Relaxed structures: P-3m1 CaMg2As2(0001) on Fm-3m Xe(111)

7 cells of CaMg2As2(0001) on 7 of Xe(111), with [4-510] along [2-31]; the film is strained by −0.2% and −0.2% in the plane and +0.1% along its normal. The learned potential PET-MAD placed the film on the substrate, for up to three pairs of terminations. DFT then relaxed up to 6 Å on each side of the interface, with the rest of the substrate held and the rest of the film rigid, and the same atoms of each slab alone.

The interface (42 As, 21 Ca, 42 Mg and 42 Xe atoms), relaxed in r2SCAN+rVV10:
147
Lattice="-2.1641 11.2449 0 -8.6563 -7.4966 0 0 0 53.76" pbc="T T F"
Xe -8.665 -2.508 6.579
Xe -4.337 -2.508 6.579
Xe -6.501 1.241 6.579
Xe -2.173 1.241 6.579
Xe -8.665 4.989 6.579
Xe -4.337 4.989 6.579
Xe -2.173 8.737 6.579
Xe -8.668 -4.999 10.192
Xe -6.504 -1.25 10.192
Xe -2.176 -1.25 10.192
Xe -8.668 2.498 10.192
Xe -4.34 2.498 10.192
Xe -6.504 6.246 10.192
Xe -2.176 6.246 10.192
Xe -6.492 -3.748 13.802
Xe -8.656 0 13.802
Xe -4.328 0 13.802
Xe 0 0 13.802
Xe -6.492 3.748 13.802
Xe -2.164 3.748 13.802
Xe -4.328 7.497 13.802
Xe -8.656 -2.499 17.336
Xe -4.328 -2.499 17.336
Xe -6.492 1.249 17.336
Xe -2.164 1.249 17.336
Xe -8.656 4.998 17.336
Xe -4.328 4.998 17.336
Xe -2.164 8.746 17.336
Xe -8.672 -4.962 20.89
Xe -6.536 -1.216 20.918
Xe -2.192 -1.215 20.889
Xe -8.677 2.527 20.944
Xe -4.361 2.551 20.895
Xe -6.515 6.301 20.922
Xe -2.183 6.316 20.918
Xe -4.364 0.081 24.402
Xe -2.108 3.788 24.405
Xe -6.482 -3.705 24.533
Xe -0.046 -0.003 24.457
Xe -6.497 3.836 24.496
Xe -4.34 7.527 24.53
Xe -8.652 0.052 24.602
Mg -9.204 -3.888 28.1
Mg -5.183 -2.284 28.1
Mg -1.159 -0.675 28.094
Mg -8.583 0.391 28.073
Mg -4.564 1.998 28.106
Mg -7.963 4.675 28.097
Mg -3.946 6.287 28.088
As -8.271 -6.205 28.719
As -7.657 -1.926 28.719
As -3.631 -0.323 28.723
As -7.039 2.351 28.717
As -3.024 3.966 28.722
As -6.418 6.64 28.712
As -2.397 8.249 28.714
Ca -6.727 -4.247 30.563
Ca -6.115 0.036 30.562
Ca -2.088 1.643 30.565
Ca -9.508 2.709 30.56
Ca -5.491 4.322 30.563
Ca -1.471 5.932 30.56
Ca -4.869 8.603 30.561
As -9.201 -3.889 32.333
As -5.181 -2.284 32.333
As -1.161 -0.677 32.333
As -8.582 0.394 32.335
As -4.563 2 32.333
As -7.964 4.677 32.333
As -3.945 6.284 32.333
Mg -8.273 -6.21 33.155
Mg -7.654 -1.926 33.155
Mg -3.635 -0.32 33.155
Mg -7.036 2.357 33.155
Mg -3.017 3.964 33.155
Mg -6.418 6.641 33.155
Mg -2.399 8.247 33.155
Mg -9.2 -3.89 35.059
Mg -5.181 -2.283 35.059
Mg -1.162 -0.677 35.059
Mg -8.582 0.394 35.059
Mg -4.563 2 35.059
Mg -7.963 4.678 35.059
Mg -3.944 6.284 35.059
As -8.273 -6.21 35.879
As -7.654 -1.926 35.879
As -3.635 -0.32 35.879
As -7.036 2.357 35.879
As -3.017 3.964 35.879
As -6.418 6.641 35.879
As -2.399 8.247 35.879
Ca -6.727 -4.247 37.661
Ca -6.109 0.037 37.661
Ca -2.09 1.643 37.661
Ca -9.509 2.714 37.661
Ca -5.49 4.321 37.661
Ca -1.471 5.927 37.661
Ca -4.872 8.604 37.661
As -9.2 -3.89 39.443
As -5.181 -2.283 39.443
As -1.162 -0.677 39.443
As -8.582 0.394 39.443
As -4.563 2 39.443
As -7.963 4.678 39.443
As -3.944 6.284 39.443
Mg -8.273 -6.21 40.262
Mg -7.654 -1.926 40.262
Mg -3.635 -0.32 40.262
Mg -7.036 2.357 40.262
Mg -3.017 3.964 40.262
Mg -6.418 6.641 40.262
Mg -2.399 8.247 40.262
Mg -9.2 -3.89 42.167
Mg -5.181 -2.283 42.167
Mg -1.162 -0.677 42.167
Mg -8.582 0.394 42.167
Mg -4.563 2 42.167
Mg -7.963 4.678 42.167
Mg -3.944 6.284 42.167
As -8.272 -6.21 42.986
As -7.654 -1.926 42.986
As -3.635 -0.32 42.986
As -7.035 2.358 42.986
As -3.016 3.964 42.986
As -6.417 6.641 42.986
As -2.398 8.248 42.986
Ca -6.729 -4.242 44.738
Ca -6.111 0.042 44.738
Ca -2.092 1.648 44.738
Ca -9.511 2.719 44.738
Ca -5.492 4.325 44.738
Ca -1.473 5.932 44.738
Ca -4.874 8.609 44.738
As -9.203 -3.891 46.573
As -5.184 -2.285 46.573
As -1.165 -0.678 46.573
As -8.585 0.393 46.573
As -4.566 1.999 46.573
As -7.966 4.676 46.573
As -3.947 6.283 46.573
Mg -8.277 -6.212 47.197
Mg -7.658 -1.928 47.197
Mg -3.639 -0.322 47.197
Mg -7.04 2.355 47.197
Mg -3.021 3.962 47.197
Mg -6.422 6.639 47.197
Mg -2.403 8.246 47.197

The strained slab of P-3m1 CaMg2As2(0001) alone (42 As, 21 Ca and 42 Mg atoms), relaxed in r2SCAN+rVV10:
105
Lattice="-2.1641 11.2449 0 -8.6563 -7.4966 0 0 0 33.6" pbc="T T F"
Mg -9.202 -3.886 7.264
Mg -5.185 -2.281 7.266
Mg -1.164 -0.673 7.266
Mg -8.584 0.397 7.264
Mg -4.566 2.003 7.264
Mg -7.967 4.681 7.265
Mg -3.946 6.288 7.263
As -8.275 -6.207 7.894
As -7.656 -1.923 7.895
As -3.636 -0.317 7.894
As -7.038 2.36 7.894
As -3.019 3.968 7.891
As -6.418 6.645 7.893
As -2.4 8.251 7.893
Ca -6.727 -4.247 9.723
Ca -6.107 0.039 9.726
Ca -2.089 1.645 9.724
Ca -9.508 2.715 9.725
Ca -5.49 4.322 9.724
Ca -1.471 5.929 9.723
Ca -4.871 8.606 9.724
As -9.199 -3.89 11.477
As -5.179 -2.285 11.476
As -1.16 -0.678 11.476
As -8.58 0.392 11.477
As -4.561 1.997 11.476
As -7.962 4.677 11.477
As -3.943 6.282 11.476
Mg -8.271 -6.211 12.295
Mg -7.653 -1.927 12.295
Mg -3.634 -0.321 12.295
Mg -7.034 2.356 12.295
Mg -3.015 3.963 12.295
Mg -6.416 6.64 12.295
Mg -2.397 8.247 12.295
Mg -9.198 -3.891 14.199
Mg -5.179 -2.284 14.199
Mg -1.16 -0.678 14.199
Mg -8.58 0.393 14.199
Mg -4.561 1.999 14.199
Mg -7.962 4.677 14.199
Mg -3.943 6.283 14.199
As -8.271 -6.211 15.019
As -7.653 -1.927 15.019
As -3.634 -0.321 15.019
As -7.034 2.356 15.019
As -3.015 3.963 15.019
As -6.416 6.64 15.019
As -2.397 8.247 15.019
Ca -6.725 -4.248 16.801
Ca -6.107 0.036 16.801
Ca -2.088 1.643 16.801
Ca -9.507 2.713 16.801
Ca -5.489 4.32 16.801
Ca -1.47 5.926 16.801
Ca -4.87 8.604 16.801
As -9.198 -3.891 18.583
As -5.179 -2.284 18.583
As -1.16 -0.678 18.583
As -8.58 0.393 18.583
As -4.561 1.999 18.583
As -7.962 4.677 18.583
As -3.943 6.283 18.583
Mg -8.271 -6.211 19.402
Mg -7.653 -1.927 19.402
Mg -3.634 -0.321 19.402
Mg -7.034 2.356 19.402
Mg -3.015 3.963 19.402
Mg -6.416 6.64 19.402
Mg -2.397 8.247 19.402
Mg -9.198 -3.891 21.307
Mg -5.179 -2.284 21.307
Mg -1.16 -0.678 21.307
Mg -8.58 0.393 21.307
Mg -4.561 1.999 21.307
Mg -7.962 4.677 21.307
Mg -3.943 6.283 21.307
As -8.27 -6.211 22.126
As -7.652 -1.927 22.126
As -3.633 -0.32 22.126
As -7.033 2.357 22.126
As -3.014 3.963 22.126
As -6.415 6.641 22.126
As -2.396 8.247 22.126
Ca -6.727 -4.243 23.878
Ca -6.109 0.041 23.878
Ca -2.09 1.647 23.878
Ca -9.51 2.718 23.878
Ca -5.49 4.324 23.878
Ca -1.472 5.931 23.878
Ca -4.872 8.608 23.878
As -9.201 -3.892 25.713
As -5.182 -2.285 25.713
As -1.163 -0.679 25.713
As -8.583 0.392 25.713
As -4.564 1.998 25.713
As -7.964 4.676 25.713
As -3.945 6.282 25.713
Mg -8.275 -6.213 26.337
Mg -7.657 -1.929 26.337
Mg -3.637 -0.323 26.337
Mg -7.038 2.355 26.337
Mg -3.019 3.961 26.337
Mg -6.42 6.638 26.337
Mg -2.401 8.245 26.337
